Relaxed surfaces of KNbO3 (P21/c)

Miller indices refer to the conventional cell with roughly a = 5.1 Å, b = 14.7 Å, c = 8.7 Å, beta = 93.5°. A slab's termination, or an adsorbate's site, needn't be the most stable one. Unless it was free, the lattice is the bulk crystal's, which may come from another functional.

A (011) slab (16 K, 16 Nb and 48 O atoms), relaxed in PBEsol:
80
Lattice="5.0572 0 0 -0.4918 16.9237 0 0 0 29.5648" pbc="T T F"
K 3.891 5.23 7.717
O -0.082 2.856 7.95
K 3.587 0.6 8.233
K 2.406 9.553 8.531
O -0.235 10.32 8.608
O 1.887 12.268 8.756
O 4.377 13.329 8.852
O 2.166 15.285 9.048
O 1.594 4.824 9.13
Nb 0.6 3.181 9.572
O 3.187 7.073 9.588
Nb 0.26 11.756 9.567
O 2.114 2.048 9.757
Nb 2.778 13.773 9.77
O 4.111 4.323 10.402
O 4.644 1.731 10.618
Nb 2.57 5.741 10.618
O 1.301 10.551 10.868
K 0.57 16.375 10.915
O 3.825 11.888 11.026
O 1.252 13.214 11.094
K 4.601 8.648 11.274
O 3.733 14.568 11.297
Nb 3.108 2.411 11.518
O 1.039 6.428 11.497
O 1.582 3.831 11.612
Nb 2.302 11.374 12.297
O 3.571 6.044 12.351
O 2.483 1.051 12.482
Nb 0.078 4.936 12.512
Nb -0.234 13.442 12.506
O 4.096 3.322 12.937
O 2.932 9.88 13.078
O 0.779 11.885 13.351
O 3.291 12.791 13.448
O 0.437 14.828 13.414
K 2.876 15.92 13.966
O 0.763 5.167 14.129
K 1.983 7.656 14.101
K 0.74 1.795 14.431
K 4.317 10.721 15.133
O 4.295 7.349 15.436
K 3.075 4.86 15.464
K 1.69 13.52 15.599
O 1.274 16.649 16.117
O 4.278 0.631 16.214
O 4.128 14.612 16.151
O 2.125 2.636 16.486
O 0.961 9.194 16.628
Nb -0.078 7.58 17.052
O 2.575 11.465 17.083
Nb -0.258 15.998 17.059
O 1.486 6.472 17.214
Nb 2.755 1.142 17.267
O 3.475 8.685 17.953
Nb 1.949 10.105 18.047
O 4.018 6.088 18.068
K 0.456 3.869 18.291
O 0.833 14.872 18.268
O 1.232 0.628 18.539
O 3.313 16.226 18.471
K 3.995 13.065 18.65
O 3.756 1.966 18.697
Nb 2.487 6.775 18.946
O 0.414 10.785 18.946
O 0.946 8.193 19.163
O 2.943 10.468 19.808
Nb 1.787 15.667 19.795
Nb 4.797 0.76 19.998
O 1.87 5.443 19.977
Nb 4.457 9.336 19.992
O 3.463 7.692 20.435
O 2.399 14.155 20.516
O 0.189 16.111 20.713
O 3.17 0.249 20.809
O 0.235 2.196 20.957
K 2.652 2.963 21.034
K 1.47 11.917 21.332
O 0.082 9.661 21.614
K 1.166 7.286 21.848

A (010) slab (8 K, 8 Nb and 24 O atoms), relaxed in PBEsol:
40
Lattice="5.0572 0 0 -0.4918 8.6366 0 0 0 29.9604" pbc="T T F"
K -0.182 4.371 7.588
O 2.486 4.92 8.056
O 0.99 3.178 9.632
O 0.432 5.938 9.716
Nb 2.032 4.86 9.791
K 1.379 8.58 9.915
O 4.38 1.018 10.472
O 2.943 6.47 10.615
O 3.543 3.91 10.779
Nb -0.034 2.513 11.179
Nb 4.557 5.95 11.51
O 1.016 4.59 11.912
O 1.532 2.016 12.167
O 0.144 7.434 12.252
K 2.587 8.42 12.861
O 4.044 2.502 12.977
Nb 2.514 3.647 12.96
O 3.553 5.302 13.081
O 1.894 3.637 14.636
K 0.489 1.477 14.951
K 0.243 5.796 15.009
O 1.648 7.956 15.324
O 3.799 0.983 16.88
O 3.798 6.82 16.983
Nb 2.269 7.965 17
K 2.833 4.102 17.099
O 0.39 3.116 17.708
O 1.286 6.334 17.794
O 1.262 0.271 18.048
Nb 4.803 1.632 18.45
Nb -0.28 6.831 18.781
O 3.297 8.229 19.181
O 3.189 2.152 19.346
O 4.134 5.336 19.488
K 1.624 4.262 20.046
Nb 2.278 0.541 20.17
O 0.678 1.619 20.245
O 0.744 7.496 20.328
O 2.732 0.602 21.905
K 0.064 0.052 22.372

A (101) slab (24 K, 24 Nb and 72 O atoms), relaxed in PBEsol with the first 60 atoms held:
120
Lattice="10.2656 0 0 0 14.5541 0 0 0 30.3655" pbc="T T F"
O 1.307 6.498 12.035
Nb 5.694 5.641 12.06
O 7.456 13.612 12.321
O 8.59 1.657 12.437
K 4.733 13.058 12.402
O 5.301 3.967 12.55
O 2.782 8.999 12.598
Nb 1.566 14.494 12.717
K 2.599 3.715 12.771
O 4.147 6.74 12.868
O 9.884 14.017 13.243
K 1.167 10.992 13.34
Nb 2.2 7.217 13.394
O 0.984 1.722 13.512
O 8.73 11.244 13.561
K 9.299 5.781 13.709
O 5.442 8.934 13.674
O 6.575 6.334 13.79
Nb 8.337 12.918 14.051
O 2.459 13.775 14.076
O 5.073 0.779 14.162
Nb 9.46 1.636 14.187
O 0.957 8.22 14.448
K 8.499 8.773 14.529
O 2.09 5.62 14.564
O 9.067 3.31 14.677
O 6.548 12.832 14.726
Nb 5.332 7.337 14.844
K 6.365 3.562 14.898
O 7.913 0.537 14.995
O 3.385 7.814 15.37
Nb 5.966 0.06 15.522
K 4.933 10.839 15.467
O 4.75 5.555 15.64
O 2.231 10.587 15.688
K 2.799 1.496 15.837
O 9.208 12.897 15.801
O 0.076 0.943 15.917
O 6.225 8.056 16.204
Nb 1.838 8.913 16.178
Nb 2.961 5.641 16.314
O 8.839 6.498 16.289
O 4.723 13.612 16.576
O 5.856 1.657 16.692
K 1.999 13.058 16.656
O 2.568 3.967 16.804
O 0.049 8.999 16.853
K 10.131 3.715 17.026
Nb 9.098 14.494 16.971
O 1.414 6.74 17.123
O 7.151 14.017 17.498
Nb 9.732 7.217 17.649
K 8.699 10.992 17.594
O 8.516 1.722 17.767
O 5.997 11.244 17.816
O 2.708 8.934 17.929
K 6.565 5.781 17.964
O 3.842 6.334 18.045
Nb 5.604 12.918 18.306
O 9.991 13.775 18.331
O 3.847 6.576 7.849
K 3.333 4.054 8.296
O 6.585 7.4 8.67
O 1.777 14.106 8.818
K 3.699 10.864 9.023
O 3.875 1.621 9.176
O 9.24 6.198 9.236
Nb 4.787 7.075 9.258
O 1.209 11.252 9.281
O 1.393 2.762 9.531
Nb 2.252 1.208 9.802
K 0.969 8.028 9.885
Nb 0.83 12.866 9.94
O 7.789 0.895 9.968
K 9.187 3.521 9.985
O 3.757 8.478 10.017
Nb 7.918 7.039 10.081
O 4.698 5.483 10.313
O 9.243 12.876 10.257
O 8.754 8.458 10.8
O 0.401 0.408 10.9
K 7.767 10.852 11.077
Nb 8.703 0.086 11.24
O 5.945 7.689 11.204
K 5.599 1.707 11.291
O 7.485 5.532 11.319
O 5.017 10.61 11.38
O 1.79 12.803 11.595
O 2.895 0.909 11.669
Nb 4.588 8.94 11.919
Nb 6.71 1.663 18.446
O 8.403 8.186 18.696
O 9.508 5.526 18.771
O 6.281 3.333 18.986
O 3.813 12.809 19.047
Nb 2.594 7.363 19.125
K 5.699 8.984 19.074
O 5.353 0.412 19.161
K 3.531 3.575 19.288
O 0.631 7.685 19.465
O 2.544 1.181 19.565
O 2.055 5.599 20.109
O 6.6 12.76 20.052
O 7.541 1.201 20.349
Nb 3.38 14.316 20.284
Nb 0.202 5.589 20.425
O 3.509 8.172 20.398
K 2.111 10.798 20.381
K 0.063 0.751 20.48
Nb 9.046 8.485 20.563
O 9.905 10.039 20.835
O 10.088 3.975 21.085
O 2.058 13.475 21.129
Nb 6.511 14.352 21.107
O 7.423 8.898 21.19
K 7.599 3.587 21.343
O 9.521 6.829 21.547
O 4.713 0.123 21.696
K 7.965 11.331 22.069
O 7.451 13.853 22.516

A (101) slab (40 K, 40 Nb and 120 O atoms), relaxed in PBEsol with the first 60 atoms held:
200
Lattice="10.2656 0 0 0 14.5541 0 0 0 38.8749" pbc="T T F"
Nb 2.961 5.641 16.314
O 8.839 6.498 16.289
O 4.723 13.612 16.576
O 5.856 1.657 16.692
K 1.999 13.058 16.656
O 2.568 3.967 16.804
O 0.049 8.999 16.853
K 10.131 3.715 17.026
Nb 9.098 14.494 16.971
O 1.414 6.74 17.123
O 7.151 14.017 17.498
Nb 9.732 7.217 17.649
K 8.699 10.992 17.594
O 8.516 1.722 17.767
O 5.997 11.244 17.816
O 2.708 8.934 17.929
K 6.565 5.781 17.964
O 3.842 6.334 18.045
Nb 5.604 12.918 18.306
O 9.991 13.775 18.331
O 2.339 0.779 18.417
Nb 6.727 1.636 18.442
O 8.489 8.22 18.703
O 9.622 5.62 18.819
K 5.765 8.773 18.784
O 6.334 3.31 18.932
O 3.815 12.832 18.98
Nb 2.599 7.337 19.099
O 5.18 0.537 19.25
K 3.631 3.562 19.153
O 0.651 7.814 19.625
K 2.2 10.839 19.722
Nb 3.232 0.06 19.776
O 2.016 5.555 19.894
O 9.763 10.587 19.943
K 0.066 1.496 20.091
O 6.474 12.897 20.056
O 7.608 0.943 20.172
Nb 9.37 8.913 20.433
O 6.105 6.498 20.544
O 3.492 8.056 20.458
Nb 0.227 5.641 20.569
O 1.989 13.612 20.83
O 3.123 1.657 20.946
K 9.531 13.058 20.911
O 10.1 3.967 21.059
O 7.581 8.999 21.108
Nb 6.365 14.494 21.226
K 7.397 3.715 21.281
O 8.946 6.74 21.377
K 5.966 10.992 21.849
O 4.417 14.017 21.752
Nb 6.998 7.217 21.904
O 5.782 1.722 22.022
O 3.263 11.244 22.071
K 3.832 5.781 22.219
O 10.24 8.934 22.183
O 1.108 6.334 22.299
Nb 2.87 12.918 22.56
O 7.258 13.775 22.586
O 3.944 6.553 7.805
K 3.416 4.05 8.318
O 6.66 7.389 8.682
O 1.873 14.108 8.901
K 3.756 10.94 8.997
O 3.955 1.635 9.231
Nb 4.844 7.087 9.227
O 9.32 6.21 9.272
O 1.27 11.25 9.36
O 1.502 2.806 9.682
Nb 2.344 1.217 9.88
K 9.246 3.54 9.935
O 3.829 8.526 9.929
O 7.849 0.95 9.97
K 1.027 8.109 9.963
Nb 0.894 12.873 10.004
Nb 7.981 7.042 10.099
O 9.288 12.914 10.235
O 4.702 5.534 10.326
O 8.786 8.482 10.815
O 0.432 0.439 10.94
K 7.784 10.884 11.042
Nb 8.757 0.103 11.22
O 5.959 7.727 11.218
O 7.502 5.56 11.332
K 5.646 1.728 11.369
O 5.016 10.653 11.372
O 2.931 0.898 11.723
O 1.774 12.82 11.68
Nb 4.6 8.972 11.87
Nb 5.705 5.702 12.095
O 1.197 6.437 12.111
O 7.529 13.586 12.273
K 2.484 3.841 12.409
O 2.766 8.909 12.441
O 8.636 1.669 12.47
O 5.292 4.027 12.57
K 4.734 13.12 12.576
Nb 1.537 -0.001 12.812
O 4.112 6.686 12.912
K 1.153 10.847 13.274
O 9.923 14.001 13.328
Nb 2.177 7.206 13.381
O 1.013 1.76 13.54
O 8.723 11.22 13.536
K 9.266 5.65 13.665
O 5.355 8.976 13.67
O 6.589 6.396 13.772
Nb 8.338 12.9 14.026
O 2.474 13.819 14.137
O 5.105 0.785 14.156
Nb 9.438 1.649 14.207
O 0.954 8.251 14.424
O 2.093 5.612 14.572
K 8.478 8.757 14.57
O 9.024 3.306 14.735
O 6.54 12.84 14.693
Nb 5.298 7.368 14.838
K 6.303 3.531 14.89
O 7.915 0.547 15.002
O 3.366 7.823 15.368
Nb 5.974 0.062 15.526
K 4.931 10.855 15.487
O 4.762 5.589 15.643
O 2.229 10.588 15.677
K 2.813 1.531 15.823
O 9.167 12.89 15.804
O 0.083 0.932 15.923
O 6.208 8.109 16.176
Nb 1.837 8.919 16.181
O 9.888 0.832 22.699
Nb 3.994 1.642 22.694
O 5.748 8.209 22.952
O 6.929 5.613 23.071
K 3.017 8.809 23.052
O 3.602 3.311 23.198
O 1.069 12.866 23.232
Nb 10.122 7.339 23.349
K 0.9 3.578 23.388
O 2.465 0.546 23.507
O 8.181 7.824 23.873
Nb 0.533 0.091 24.037
K 9.794 10.808 23.985
O 7.072 10.583 24.14
O 9.556 5.563 24.182
K 7.618 1.48 24.305
O 3.737 12.889 24.303
O 4.877 0.974 24.451
O 3.357 6.542 24.737
O 0.726 8.062 24.719
Nb 6.658 8.926 24.668
Nb 7.758 5.623 24.849
O 9.507 13.673 25.103
O 0.476 1.699 25.204
K 6.83 12.927 25.21
O 7.373 3.943 25.339
O 4.818 9.037 25.335
O 6.173 6.724 25.547
Nb 3.653 14.483 25.494
K 4.677 3.57 25.601
O 1.718 13.963 25.963
Nb 4.294 7.276 26.063
K 1.097 5.843 26.299
O 0.539 11.304 26.305
O 3.065 1.632 26.434
O 7.46 8.946 26.405
K 3.347 11.118 26.466
O 8.568 6.309 26.602
Nb 0.126 12.979 26.78
O 4.634 13.714 26.764
Nb 1.23 1.695 27.005
O 4.057 5.543 27.194
O 2.9 8.175 27.151
O 0.814 3.375 27.503
K 0.185 9.005 27.506
O 8.595 12.837 27.543
O 10.138 0.45 27.657
Nb 7.34 7.38 27.655
K 8.312 3.607 27.833
O 5.399 7.716 27.935
O 7.31 1.205 28.06
O 1.129 12.811 28.549
O 6.809 5.637 28.64
Nb 8.115 14.319 28.776
K 4.804 0.832 28.912
O 2.002 1.249 28.946
Nb 4.937 5.596 28.871
O 8.247 8.227 28.904
K 6.85 10.817 28.94
Nb 3.487 8.494 28.995
O 4.329 10.083 29.193
O 4.56 3.973 29.515
O 1.875 8.912 29.644
O 6.776 13.487 29.603
Nb 0.987 14.364 29.648
K 2.075 3.662 29.878
O 3.958 6.831 29.974
O 9.436 0.112 30.193
K 2.415 11.327 30.557
O 1.886 13.83 31.07

A (11-2) slab (32 K, 32 Nb and 96 O atoms), relaxed in PBEsol with the first 68 atoms held:
160
Lattice="12.93 0 0 -3.7636 14.941 0 0 0 29.1604" pbc="T T F"
O 3.887 0.793 12.041
K -1.541 8.824 12.076
O 4.006 10.677 12.113
Nb 4.426 8.941 12.189
O 5.291 6.696 12.252
O -2.459 11.317 12.262
O 2.45 13.892 12.363
O -0.172 12.953 12.525
O 2.578 8.132 12.61
Nb 8.201 14.676 12.697
K 8.006 1.18 12.825
Nb 2.039 1.334 12.775
K 7.982 10.77 12.827
K 1.517 10.92 12.862
K 11.413 3.258 13.008
K 4.948 3.407 13.042
K 4.924 12.998 13.045
Nb -2.039 12.843 13.095
Nb 0.966 14.443 13.173
O 0.172 1.224 13.345
O 10.352 6.046 13.26
O 10.48 0.285 13.507
O 2.459 2.86 13.608
O 7.639 7.482 13.618
Nb 8.504 5.236 13.681
O 8.924 3.5 13.757
K 1.541 5.353 13.793
O 9.043 13.384 13.829
O 4.807 8.602 14.034
O -1.174 14.831 14.14
O 6.637 5.084 14.241
O 5.422 1.079 14.26
Nb 5.499 6.707 14.315
O -0.251 7.558 14.361
O 4.015 5.856 14.799
Nb 11.194 6.706 14.846
O 10.057 8.329 14.919
O -1.658 12.335 14.9
O 1.174 13.524 15.02
O -1.043 4.812 15.127
O 7.651 0.03 15.331
K 2.222 8.06 15.367
O 7.769 9.914 15.404
O 9.054 5.932 15.543
Nb 8.19 8.177 15.479
O 1.304 10.554 15.552
O 6.214 13.128 15.654
O 3.592 12.189 15.815
O 6.341 7.368 15.901
Nb -0.966 13.912 15.987
K 11.77 0.416 16.115
Nb 5.802 0.571 16.066
K -1.184 10.006 16.118
K 5.281 10.156 16.153
K 2.247 2.494 16.298
K 8.711 2.644 16.333
K 8.687 12.234 16.336
Nb 1.725 12.079 16.385
Nb 4.729 13.679 16.464
O 3.935 0.46 16.636
O 1.186 5.282 16.55
O -2.45 14.463 16.797
O 6.223 2.096 16.899
O -1.527 6.718 16.908
O -0.242 2.736 17.047
Nb -0.663 4.473 16.971
K 5.305 4.59 17.084
O -0.124 12.62 17.12
O 5.072 8.983 7.671
K 4.266 11.726 7.699
O 2.409 9.51 7.753
O 3.803 14.423 7.924
Nb 3.657 8.214 8.418
O -0.848 9.47 8.385
O 4.105 6.31 8.531
O 10.536 0.033 8.583
O 0.08 1.547 8.664
O 9.448 2.223 8.927
K 7.268 9.412 8.879
O 6.716 11.946 8.934
Nb 0.807 9.657 8.993
O -1.177 14.767 9.101
Nb 8.456 0.424 9.157
O 1.645 7.563 9.157
O 0.954 11.446 9.204
K -1.676 11.951 9.184
Nb 11.287 1.911 9.447
O 9.084 13.705 9.392
K 4.401 1.814 9.704
K 7.637 3.914 9.741
Nb 1.041 0.254 9.846
K 1.142 4.221 9.792
Nb 7.122 13.47 9.754
K 1.794 13.707 9.794
O 6.517 6.77 9.96
O 7.124 1.284 10.101
O 11.533 3.575 10.122
O 3.986 8.366 10.28
O 5.12 4.221 10.407
Nb 4.693 5.957 10.354
O 5.275 14.056 10.431
K 10.661 6.008 10.606
O 8.91 8.146 10.91
O 0.72 9.21 10.913
O 11.659 0.838 10.954
O 1.642 1.861 10.957
O 2.904 5.875 11.033
Nb 1.603 7.435 11.079
O 0.195 6.409 11.512
Nb 7.396 7.418 11.535
O 6.333 9.063 11.64
O 7.512 13.141 11.624
O -2.573 14.334 11.725
O 8.103 5.524 11.831
O 8.591 7.889 17.329
O 2.573 14.02 17.436
O 9.181 0.273 17.536
O 10.361 4.351 17.52
Nb 9.298 5.995 17.625
O 3.569 7.004 17.648
Nb 2.16 5.979 18.081
O 0.859 7.538 18.127
O 3.044 4.203 18.247
O 2.122 11.553 18.204
O 5.035 12.575 18.206
O 7.783 5.268 18.25
K 6.032 7.406 18.554
O 7.655 14.299 18.729
Nb -0.93 7.457 18.807
O -1.357 9.193 18.754
O -0.222 5.047 18.88
O 5.16 9.839 19.039
O 9.57 12.13 19.059
O 10.177 6.643 19.2
Nb 2.722 13.159 19.314
K 2.622 9.192 19.369
K 9.057 9.499 19.419
K -1.794 14.647 19.366
Nb 5.808 14.884 19.407
K -0.637 11.599 19.457
Nb 5.407 11.502 19.713
O 3.846 14.649 19.768
K 5.439 1.463 19.976
O 2.81 1.967 19.957
O 2.119 5.851 20.004
Nb 8.237 12.99 20.003
O 1.177 13.587 20.06
O 9.978 1.467 20.226
Nb 2.957 3.757 20.167
O 7.246 11.191 20.234
K 9.426 4.001 20.281
O 3.684 11.866 20.496
O -0.342 7.103 20.63
O 6.157 13.38 20.577
Nb 0.106 5.2 20.743
O 4.612 3.944 20.775
O 9.127 13.932 21.236
O 1.355 3.904 21.407
K 12.428 1.687 21.462
O 11.622 4.43 21.489

A (10-2) slab (32 K, 32 Nb and 96 O atoms), relaxed in PBEsol with the first 68 atoms held:
160
Lattice="12.93 0 0 0 14.5541 0 0 0 27.9673" pbc="T T F"
K 2.247 3.562 11.543
K 8.711 3.715 11.543
K 11.77 1.496 11.834
Nb 5.802 1.636 11.751
Nb 12.267 5.641 11.751
K 5.305 5.781 11.834
O 3.513 8.056 11.889
O 9.978 13.775 11.889
Nb 2.798 0.06 12.036
Nb 9.263 7.217 12.036
O 6.223 3.31 12.218
O 12.688 3.967 12.218
O 3.935 1.657 12.331
O 10.4 5.62 12.331
O 0.89 8.934 12.258
O 7.355 12.897 12.258
O 11.533 10.587 12.372
O 5.068 11.244 12.372
Nb 2.028 7.337 12.553
Nb 8.493 14.494 12.553
O 1.313 0.779 12.701
O 7.778 6.498 12.701
K 5.986 8.773 12.755
Nb 11.953 8.913 12.838
Nb 5.489 12.918 12.838
K 12.451 13.058 12.755
K 2.579 10.839 13.047
K 9.044 10.992 13.047
O 9.185 1.722 13.255
O 2.72 5.555 13.255
O 6.353 0.537 13.407
O 12.818 6.74 13.407
O 10.105 8.22 13.431
O 3.64 13.612 13.431
O 11.414 0.943 14.536
O 4.949 6.334 14.536
O 2.236 7.814 14.56
O 8.701 14.017 14.56
O 12.334 8.999 14.712
O 5.869 12.832 14.712
K 6.01 3.562 14.921
K 12.475 3.715 14.921
Nb 9.566 1.636 15.129
Nb 3.101 5.641 15.129
K 2.603 1.496 15.212
K 9.068 5.781 15.212
O 7.276 8.056 15.267
O 0.811 13.775 15.267
Nb 6.561 0.06 15.414
Nb 0.096 7.217 15.414
O 9.987 3.31 15.595
O 3.522 3.967 15.595
O 4.654 8.934 15.636
O 11.119 12.897 15.636
O 7.699 1.657 15.709
O 1.234 5.62 15.709
O 2.366 10.587 15.75
O 8.831 11.244 15.75
Nb 5.791 7.337 15.931
Nb 12.256 14.494 15.931
O 5.077 0.779 16.079
O 11.542 6.498 16.079
K 9.75 8.773 16.133
K 3.285 13.058 16.133
Nb 2.787 8.913 16.216
Nb 9.252 12.918 16.216
K 6.343 10.839 16.425
K 12.808 10.992 16.425
O 4.784 8.478 7.488
O 11.249 13.353 7.488
O 3.835 0.937 7.714
O 10.3 6.34 7.714
O 0.256 1.656 7.839
O 6.721 5.621 7.839
O 7.806 7.827 7.952
O 1.341 14.005 7.952
K 11.909 10.752 8.056
K 5.444 11.079 8.056
K 11.401 3.52 8.235
K 4.936 3.757 8.235
Nb 2.104 1.466 8.389
Nb 8.569 5.811 8.389
O 12.819 7.901 8.443
O 6.354 13.93 8.443
Nb 5.712 7.314 8.479
Nb 12.177 14.517 8.479
K 8.2 1.497 8.658
O 2.36 3.238 8.676
O 8.825 4.039 8.676
K 1.735 5.78 8.658
O 10.151 8.881 8.981
O 7.854 10.692 8.96
O 1.389 11.139 8.96
O 3.686 12.95 8.981
Nb 11.289 7.342 9.137
Nb 4.824 14.489 9.137
O 10.883 1.044 9.222
O 4.418 6.233 9.222
K 2.48 8.879 9.438
Nb 8.197 9.013 9.43
Nb 1.732 12.818 9.43
K 8.945 12.952 9.438
O 5.421 1.748 9.86
O 11.886 5.529 9.86
O 6.331 8.35 9.969
O 12.796 13.481 9.969
O 2.467 0.744 10.092
O 8.932 6.534 10.092
O 7.666 0.964 11.157
O 1.201 6.313 11.157
O 11.42 7.753 11.154
O 4.955 14.078 11.154
O 8.591 8.949 11.324
O 2.126 12.882 11.324
O 12.928 1.672 16.643
O 6.463 5.605 16.643
O 10.099 0.476 16.814
O 3.634 6.801 16.814
O 0.924 8.241 16.81
O 7.389 13.59 16.81
O 6.122 8.021 17.876
O 12.587 13.811 17.876
O 2.258 1.073 17.998
O 8.723 6.204 17.998
O 3.169 9.025 18.107
O 9.634 12.806 18.107
K 6.109 1.602 18.529
Nb 0.392 1.736 18.538
Nb 6.857 5.541 18.538
K 12.574 5.675 18.529
O 10.636 8.321 18.745
O 4.171 13.51 18.745
Nb 10.23 0.065 18.83
Nb 3.765 7.212 18.83
O 11.368 1.604 18.986
O 0.735 3.415 19.007
O 7.2 3.862 19.007
O 4.903 5.673 18.986
K 0.389 8.774 19.309
O 6.229 10.515 19.291
O 12.694 11.316 19.291
K 6.854 13.057 19.309
Nb 2.878 0.037 19.489
O 8.7 0.624 19.524
O 2.235 6.653 19.524
Nb 9.343 7.24 19.489
Nb 6.485 8.743 19.578
Nb 0.02 13.088 19.578
K 10.119 10.797 19.732
K 3.654 11.034 19.732
K 9.61 3.475 19.912
K 3.145 3.802 19.912
O 0.783 0.55 20.015
O 7.248 6.728 20.015
O 8.333 8.933 20.128
O 1.868 12.898 20.128
O 4.755 8.214 20.253
O 11.22 13.617 20.253
O 3.805 1.201 20.479
O 10.27 6.076 20.479

A (140) slab (32 K, 32 Nb and 96 O atoms), relaxed in PBEsol with the first 64 atoms held:
160
Lattice="8.6506 0 0 1.1501 24.8937 0 0 0 27.3059" pbc="T T F"
O 3.66 10.495 11.541
K 4.616 3.372 11.591
K 7.259 6.665 11.764
O 8.367 1.35 11.866
Nb 0.666 3.18 11.901
K 2.934 6.755 11.889
O 4.317 23.947 11.899
Nb 1.72 0.078 12.047
O 2.284 1.905 11.966
K 0.578 9.973 12.115
Nb 6.621 12.595 12.144
Nb 5.279 9.618 12.199
Nb 3.18 12.299 12.21
K 9.223 14.921 12.238
Nb 4.522 15.275 12.155
Nb 8.08 24.816 12.307
O 7.517 22.989 12.388
O 5.484 0.947 12.455
K 6.867 18.139 12.465
Nb 9.135 21.713 12.453
O 1.433 23.544 12.488
K 2.542 18.229 12.59
O 6.14 14.399 12.813
K 5.185 21.522 12.763
O 3.296 14.135 13.083
O 2.103 20.812 13.076
O 8.067 12.411 13.163
O 4.623 16.757 13.151
O 7.909 20.472 13.24
O 6.897 9.153 13.389
O 5.184 11.725 13.359
O 0.565 3.656 13.622
O 8.948 17.141 13.684
O 4.329 9.073 13.947
O 2.616 11.644 13.917
O 1.604 0.325 14.066
O 1.446 8.386 14.143
O 4.89 4.04 14.155
O 6.217 6.662 14.223
O 8.561 24.879 14.23
O 3.373 6.399 14.493
K 5.478 24.169 14.543
K 6.971 2.569 14.716
K 2.646 2.659 14.841
O 9.23 22.148 14.818
O 4.029 19.851 14.851
O 3.147 22.702 14.918
Nb 1.529 23.978 14.853
Nb 2.583 20.876 14.999
K 0.291 5.877 15.067
Nb 6.333 8.498 15.096
Nb 4.234 11.179 15.107
Nb 4.991 5.522 15.151
Nb 2.893 8.203 15.162
K 8.935 10.824 15.19
O 7.229 18.893 15.34
Nb 7.793 20.719 15.259
K 6.58 14.043 15.417
Nb 8.847 17.617 15.405
O 1.146 19.448 15.44
O 6.347 21.744 15.407
K 2.254 14.133 15.542
K 4.897 17.426 15.715
O 5.853 10.303 15.765
O 8.433 0.218 7.785
O 2.793 3.52 8.182
O 8.378 4.717 8.301
O 5.503 12.195 8.289
O 6.812 14.964 8.255
O 1.88 16.528 8.266
O 4.913 17.267 8.322
O 4.631 20.74 8.471
K 5.126 7.056 8.605
O 1.322 9.444 8.627
O 1.951 6.269 8.673
O 7.601 7.815 8.66
O 3.987 14.606 8.712
K 7.423 10.525 8.794
O 6.905 18.538 8.923
Nb 1.553 4.416 9.032
K 3.15 11.138 9.018
K 0.729 14.28 9.036
K 3.606 1.248 9.058
Nb 0.713 7.795 9.09
O 6.6 2.091 9.157
Nb 5.581 13.702 9.214
Nb 3.37 16.471 9.211
Nb 6.782 16.625 9.231
K 9.462 18.857 9.195
Nb 4.994 19.204 9.329
Nb 8.277 0.804 9.409
Nb 7.151 3.833 9.466
K 2.69 22.342 9.478
O 5.647 4.807 9.561
O 0.495 2.692 9.659
K 6.904 22.184 9.789
O 3.297 18.387 9.902
O 1.299 0.007 10.108
O 8.287 16.555 10.211
O 8.233 24.508 10.293
O 7.191 13.29 10.433
O 5.59 15.961 10.547
O 9.212 21.252 10.713
O 0.755 7.731 10.905
O 1.866 4.463 10.98
O 4.636 13.176 10.983
O 2.955 15.816 10.991
O 5.526 19.792 10.952
O 1.777 12.511 11.128
O 5.156 8.141 11.194
O 7.623 4.055 11.332
O 6.498 10.764 11.266
O 3.015 10.033 16.04
O 1.89 16.742 15.974
O 4.357 12.657 16.112
O 7.737 8.287 16.178
O 6.558 4.982 16.315
O 4.877 7.622 16.323
O 7.647 16.335 16.325
O 3.987 1.006 16.354
O 8.758 13.066 16.401
O 1.452 24.439 16.593
O 3.923 4.837 16.759
O 2.322 7.508 16.873
O 2.43 21.183 17.013
O 1.226 4.242 17.095
O 8.214 20.791 17.198
O 6.216 2.411 17.404
K 3.759 23.508 17.517
O 9.019 18.106 17.647
O 3.866 15.991 17.745
Nb 2.362 16.964 17.839
K 7.973 23.35 17.828
Nb 1.236 19.994 17.897
Nb 4.519 1.594 17.977
K 8.702 1.941 18.111
Nb 2.731 4.173 18.075
Nb 6.143 4.327 18.094
Nb 3.933 7.095 18.092
O 2.913 18.707 18.149
Nb 8.8 13.003 18.216
K 5.907 19.55 18.248
K 8.784 6.517 18.27
K 6.363 9.659 18.288
Nb 7.96 16.381 18.274
O 2.608 2.26 18.382
K 2.09 10.273 18.512
O 5.527 6.191 18.594
O 1.912 12.983 18.646
O 7.562 14.529 18.633
O 8.191 11.354 18.679
K 4.387 13.741 18.7
O 4.882 0.057 18.835
O 4.6 3.531 18.984
O 7.633 4.27 19.04
O 4.011 8.602 19.017
O 1.136 16.081 19.005
O 2.701 5.834 19.051
O 6.72 17.277 19.124
O 1.08 20.58 19.521
